Relaxed point defects in TiRu (Pm-3m)

Each is one defect in a periodic cell, named by the atoms that it adds and removes. Nearby atoms may have rearranged, and its site needn't be the most stable one. Unless it was free, the lattice is the bulk crystal's, which may come from another functional.

Pd in place of one Ru atom (PdRu31Ti32), relaxed in r2SCAN:
64
Lattice="6.1326 -6.1326 -6.1326 6.1326 6.1326 -6.1326 6.1326 6.1326 6.1326" pbc="T T T"
Ru 7.666 -1.532 -7.666
Ru 7.666 1.533 -7.666
Ru 10.731 1.533 -7.665
Ti 6.134 0.005 -6.131
Ti 9.198 0.005 -6.131
Ti 6.134 3.062 -6.131
Ti 9.198 3.062 -6.131
Ti 12.266 3.065 -6.128
Ru 4.605 -4.599 -4.599
Ru 4.599 -1.532 -4.599
Ru 7.666 -1.539 -4.599
Ru 4.599 1.533 -4.599
Ru 7.666 1.533 -4.599
Ru 10.732 1.533 -4.599
Ru 4.599 4.599 -4.599
Ru 7.666 4.605 -4.599
Ru 10.733 4.599 -4.599
Ru 13.798 4.599 -4.599
Ti 6.134 0.005 -3.068
Ti 9.198 0.005 -3.068
Ti 6.134 3.062 -3.068
Ti 9.198 3.062 -3.068
Ti 12.266 3.065 -3.071
Ti 12.27 6.134 -3.068
Ti 15.327 6.134 -3.068
Ti 6.11 -3.044 -3.044
Ti 6.11 6.11 -3.044
Ti 9.222 6.11 -3.044
Ru 1.533 -1.534 -1.534
Ru 4.599 -1.533 -1.533
Ru 7.666 -1.532 -1.532
Ru 1.533 1.533 -1.528
Ru 4.6 1.533 -1.534
Ru 7.666 1.533 -1.533
Ru 10.731 1.533 -1.534
Ru 4.599 4.599 -1.533
Ru 7.666 4.599 -1.532
Ru 10.732 4.599 -1.533
Ru 7.666 7.666 -1.539
Ru 10.733 7.666 -1.532
Ti 3.089 -0.023 -0.023
Ti 6.137 0.001 0.001
Ti 9.194 0.001 0.001
Ti 3.089 3.089 -0.023
Ti 6.137 3.065 0.001
Ti 9.194 3.065 0.001
Ti 12.243 3.089 -0.023
Ti 6.134 6.134 0.005
Ti 9.198 6.134 0.005
Ti 9.198 9.198 0.005
Pd 1.533 1.533 1.533
Ru 4.594 1.533 1.533
Ru 7.666 1.533 1.533
Ru 4.6 4.6 1.533
Ru 7.666 4.599 1.533
Ru 7.666 7.666 1.533
Ti 3.089 3.089 3.089
Ti 6.137 3.065 3.065
Ti 9.194 3.065 3.065
Ti 6.134 6.134 3.062
Ti 9.198 6.134 3.062
Ti 9.198 9.198 3.062
Ru 4.599 4.599 4.599
Ti 6.11 6.11 6.11
